Relaxed structures from a DFT study of Ta at the (11-22)[1-100] symmetric tilt grain boundary in hcp Ru

They can include metastable forms and reference structures, such as a clean host or a free molecule. Learned potentials proposed many of the starting structures, and made any amorphous part.

A bicrystal and its third vector (Ru175Ta), relaxed in r2SCAN:
176
Lattice="9.3673 5.0477 -0.0001 0 10.0955 -0.0002 0 -0.0004 25.3959" pbc="T T T"
Ru 0.765 2.328 0
Ru 1.581 4.852 0
Ru 6.264 4.852 0.001
Ru 0.764 7.376 0
Ru 5.447 7.376 0
Ru 1.581 9.9 0
Ru 6.265 9.9 0
Ru 5.448 12.423 0
Ru 3.113 3.064 1.249
Ru 8.6 5.587 1.25
Ru 3.112 8.112 1.249
Ru 7.797 8.112 1.249
Ru 3.916 10.635 1.249
Ru 8.6 10.636 1.25
Ru 7.795 13.159 1.249
Ru 3.917 5.587 1.251
Ru 1.582 1.249 2.325
Ru 0.763 3.774 2.323
Ru 5.447 3.773 2.325
Ru 1.583 6.298 2.322
Ru 6.266 6.297 2.324
Ru 0.763 8.821 2.324
Ru 5.446 8.821 2.324
Ru 6.266 11.345 2.323
Ru 3.12 4.495 3.506
Ru 7.804 4.497 3.506
Ru 3.909 7.017 3.504
Ru 8.592 7.02 3.505
Ru 3.121 9.544 3.506
Ru 7.803 9.544 3.506
Ru 3.909 12.068 3.506
Ru 8.593 12.067 3.506
Ru 1.563 2.692 4.621
Ru 0.783 5.216 4.622
Ru 5.465 5.215 4.622
Ru 1.563 7.741 4.623
Ru 6.245 7.74 4.622
Ru 0.781 10.264 4.622
Ru 5.467 10.264 4.623
Ru 6.247 12.788 4.622
Ru 3.906 3.429 5.784
Ru 3.123 5.956 5.783
Ru 7.805 5.954 5.784
Ru 3.909 8.479 5.786
Ru 8.591 8.478 5.785
Ru 3.122 11.001 5.784
Ru 7.805 11.001 5.784
Ru 8.589 13.524 5.784
Ru 0.782 1.617 6.908
Ru 1.566 4.144 6.907
Ru 6.247 4.139 6.91
Ru 0.779 6.667 6.903
Ru 5.465 6.663 6.91
Ru 1.562 9.189 6.901
Ru 6.249 9.186 6.904
Ru 5.464 11.713 6.904
Ru 3.124 2.356 8.063
Ru 3.908 4.879 8.064
Ru 8.588 4.877 8.065
Ru 3.121 7.396 8.068
Ru 7.809 7.403 8.064
Ru 3.903 9.917 8.067
Ru 8.591 9.924 8.066
Ru 7.809 12.449 8.068
Ru 0.778 3.076 9.19
Ru 5.463 3.073 9.198
Ru 1.56 5.605 9.189
Ru 6.252 5.605 9.18
Ru 0.783 8.122 9.182
Ru 5.459 8.123 9.187
Ru 1.567 10.645 9.186
Ru 6.249 10.647 9.184
Ru 3.925 11.347 10.34
Ru 3.102 3.795 10.369
Ru 3.924 6.304 10.377
Ru 8.602 6.321 10.363
Ru 3.106 8.834 10.369
Ru 7.792 8.85 10.365
Ru 8.62 11.364 10.367
Ru 7.789 13.894 10.361
Ru 1.535 1.971 11.445
Ru 5.484 4.525 11.432
Ru 1.569 7.038 11.444
Ru 6.265 7.051 11.446
Ru 0.757 9.55 11.444
Ru 5.452 9.556 11.449
Ru 6.279 12.073 11.435
Ru 0.782 4.506 11.451
Ta 3.942 2.672 12.698
Ru 7.794 5.245 12.698
Ru 3.108 5.287 12.698
Ru 3.933 7.771 12.699
Ru 8.603 7.772 12.698
Ru 3.076 10.244 12.698
Ru 7.795 10.289 12.698
Ru 8.603 12.809 12.698
Ru 0.782 4.506 13.945
Ru 6.265 7.05 13.95
Ru 5.452 9.556 13.947
Ru 1.534 1.97 13.952
Ru 5.484 4.524 13.964
Ru 1.569 7.037 13.952
Ru 0.757 9.55 13.952
Ru 6.279 12.072 13.961
Ru 3.102 3.794 15.028
Ru 3.924 6.304 15.02
Ru 8.602 6.321 15.034
Ru 3.107 8.833 15.028
Ru 7.792 8.848 15.031
Ru 8.62 11.363 15.03
Ru 7.789 13.893 15.035
Ru 3.925 11.346 15.057
Ru 0.778 3.075 16.207
Ru 5.463 3.072 16.199
Ru 1.561 5.605 16.208
Ru 6.252 5.604 16.216
Ru 0.783 8.121 16.214
Ru 5.46 8.122 16.209
Ru 1.567 10.644 16.21
Ru 6.249 10.646 16.213
Ru 3.124 2.355 17.334
Ru 3.908 4.878 17.333
Ru 8.588 4.876 17.332
Ru 3.122 7.396 17.329
Ru 7.809 7.403 17.332
Ru 3.903 9.917 17.33
Ru 8.591 9.923 17.331
Ru 7.809 12.448 17.329
Ru 0.782 1.616 18.489
Ru 1.566 4.144 18.489
Ru 6.247 4.139 18.487
Ru 0.779 6.666 18.493
Ru 5.465 6.662 18.487
Ru 1.563 9.188 18.496
Ru 6.25 9.185 18.493
Ru 5.464 11.712 18.493
Ru 3.906 3.428 19.612
Ru 3.123 5.955 19.613
Ru 7.805 5.953 19.612
Ru 3.909 8.479 19.611
Ru 8.591 8.477 19.612
Ru 3.122 11 19.613
Ru 7.805 11 19.612
Ru 8.59 13.524 19.612
Ru 1.563 2.692 20.776
Ru 0.783 5.215 20.774
Ru 5.466 5.214 20.774
Ru 1.563 7.741 20.774
Ru 6.245 7.74 20.774
Ru 0.781 10.263 20.775
Ru 5.467 10.263 20.774
Ru 6.247 12.787 20.775
Ru 3.12 4.494 21.89
Ru 7.804 4.496 21.891
Ru 3.909 7.017 21.892
Ru 8.592 7.02 21.891
Ru 3.121 9.544 21.891
Ru 7.803 9.543 21.891
Ru 3.909 12.067 21.89
Ru 8.592 12.067 21.891
Ru 1.583 1.249 23.072
Ru 0.762 3.773 23.073
Ru 5.447 3.772 23.072
Ru 1.583 6.297 23.074
Ru 6.266 6.297 23.073
Ru 0.763 8.821 23.073
Ru 5.446 8.821 23.073
Ru 6.266 11.344 23.074
Ru 3.113 3.063 24.148
Ru 3.917 5.587 24.146
Ru 8.6 5.587 24.147
Ru 3.112 8.111 24.148
Ru 7.797 8.111 24.148
Ru 3.917 10.634 24.147
Ru 8.6 10.635 24.147
Ru 7.795 13.159 24.148

A bicrystal and its third vector (Ru43Ta), relaxed in r2SCAN:
44
Lattice="4.6836 0 -0.0001 0 5.0477 0 -0.0003 0 25.4608" pbc="T T T"
Ru 0.764 2.331 0.001
Ru 1.577 4.857 0
Ru 3.109 3.065 1.247
Ru 3.915 0.54 1.25
Ru 1.58 1.251 2.325
Ru 0.762 3.773 2.325
Ru 3.906 1.971 3.504
Ru 3.119 4.498 3.507
Ru 0.78 0.168 4.626
Ru 1.561 2.695 4.624
Ru 3.121 0.907 5.779
Ru 3.907 3.428 5.784
Ru 0.779 1.62 6.911
Ru 1.562 4.143 6.91
Ru 3.124 2.349 8.064
Ru 3.905 4.87 8.058
Ru 1.556 0.562 9.185
Ru 0.781 3.075 9.206
Ru 3.93 1.24 10.358
Ru 3.11 3.793 10.363
Ru 1.553 1.986 11.442
Ru 0.797 4.522 11.454
Ru 3.114 0.203 12.731
Ta 3.927 2.69 12.731
Ru 1.553 1.986 14.019
Ru 0.798 4.522 14.007
Ru 3.93 1.24 15.103
Ru 3.11 3.793 15.098
Ru 1.556 0.563 16.277
Ru 0.781 3.075 16.256
Ru 3.124 2.349 17.397
Ru 3.905 4.87 17.403
Ru 0.779 1.621 18.551
Ru 1.562 4.143 18.551
Ru 3.121 0.907 19.683
Ru 3.907 3.429 19.677
Ru 0.78 0.169 20.836
Ru 1.561 2.695 20.837
Ru 3.906 1.971 21.957
Ru 3.119 4.498 21.955
Ru 1.58 1.25 23.137
Ru 0.761 3.774 23.136
Ru 3.915 0.54 24.212
Ru 3.109 3.064 24.214
